Relaxed surfaces of LaP2CuZn (P3m1)

Miller indices refer to the conventional cell with roughly a = 4.1 Å, c = 6.8 Å. A slab's termination, or an adsorbate's site, needn't be the most stable one. Unless it was free, the lattice is the bulk crystal's, which may come from another functional.

A (01-11) slab (5 Cu, 5 La, 10 P and 5 Zn atoms), relaxed in r2SCAN with the first 9 atoms held:
25
Lattice="4.0553 0 0 -2.0277 7.6439 0 0 0 29.966" pbc="T T F"
P 0 3.864 12.082
Zn 2.028 5.047 12.788
Cu 0 0.042 14.059
P 2.028 1.144 14.807
La 0 3.223 15.049
P 2.028 5.477 15.201
Zn 0 6.66 15.907
Cu 2.028 1.655 17.178
P 0 2.757 17.926
Cu 2.028 4.448 8.603
P 0 5.545 8.593
La 2.028 7.573 8.767
P 2.028 2.149 8.937
Zn 0 3.314 9.66
Cu 0 6.105 10.952
P 2.028 7.178 11.684
La 2.028 1.624 11.882
La 2.028 4.849 18.109
P 0 7.076 18.35
Zn 0 0.619 18.985
Cu 0 3.466 20.236
P 2.028 4.502 21.075
La 0 6.567 21.228
P 0 1.046 21.43
Zn 2.028 2.224 21.391

A (11-20) slab (6 Cu, 6 La, 12 P and 6 Zn atoms), relaxed in r2SCAN:
30
Lattice="6.7894 0 0 0 7.024 0 0 0 25.7783" pbc="T T F"
P 5.055 2.322 7.785
P 1.948 4.738 7.797
La 6.755 6.983 7.827
Zn 2.794 2.557 8.221
Cu 4.258 4.509 8.267
La 0.022 3.509 9.75
P 1.85 1.113 9.812
Zn 2.617 5.833 9.833
P 5.098 5.906 9.849
Cu 4.462 1.168 9.86
Zn 2.652 2.331 11.873
P 5.037 2.348 11.868
P 1.944 4.677 11.884
Cu 4.43 4.69 11.869
La 6.788 7.023 11.928
P 1.944 1.165 13.894
Cu 4.43 1.178 13.909
La 6.788 3.511 13.85
Zn 2.652 5.843 13.906
P 5.037 5.86 13.91
Zn 2.617 2.321 15.945
P 5.098 2.394 15.929
Cu 4.462 4.68 15.918
P 1.85 4.625 15.967
La 0.022 7.021 16.028
Cu 4.258 0.997 17.511
Zn 2.794 6.069 17.557
P 1.948 1.226 17.981
La 6.755 3.471 17.951
P 5.055 5.834 17.994

A (0001) slab (2 Cu, 2 La, 4 P and 2 Zn atoms), relaxed in r2SCAN with the first 4 atoms held:
10
Lattice="4.0553 0 0 -2.0277 3.512 0 0 0 27.4587" pbc="T T F"
P 0 2.341 12.123
Zn 2.028 1.171 12.849
Cu 0 2.341 14.609
P 2.028 1.171 15.244
Cu 0 2.341 8.086
P 2.028 1.171 8.366
La 0 0 10.12
La 0 0 16.935
P 0 2.341 19.07
Zn 2.028 1.171 19.387

A (01-12) slab (6 Cu, 6 La, 12 P and 6 Zn atoms), relaxed in r2SCAN with the first 10 atoms held:
30
Lattice="4.0553 0 0 0 9.7689 0 0 0 28.854" pbc="T T F"
P 2.028 7.232 12.702
Zn 0 8.578 12.993
La 0 5.047 13.278
Cu 0 1.716 13.355
P 2.028 2.999 13.712
P 0 9.757 15.142
Zn 2.028 1.335 15.434
La 2.028 7.572 15.718
Cu 2.028 4.241 15.795
P 0 5.524 16.152
P 2.028 2.151 7.834
Zn 0 3.263 8.31
La 0 9.731 8.318
P 2.028 7.737 8.771
Cu 0 6.723 9.11
P 0 4.697 10.248
Zn 2.028 6.057 10.56
La 2.028 2.487 10.849
Cu 2.028 8.975 10.874
P 0 0.449 11.23
P 2.028 2.526 17.617
Zn 0 3.845 17.898
La 0 0.365 18.123
Cu 0 6.81 18.174
P 2.028 8.075 18.641
Zn 2.028 6.054 19.737
P 0 4.957 20.094
Cu 2.028 9.575 20.454
La 2.028 2.825 20.654
P 0 0.831 20.975
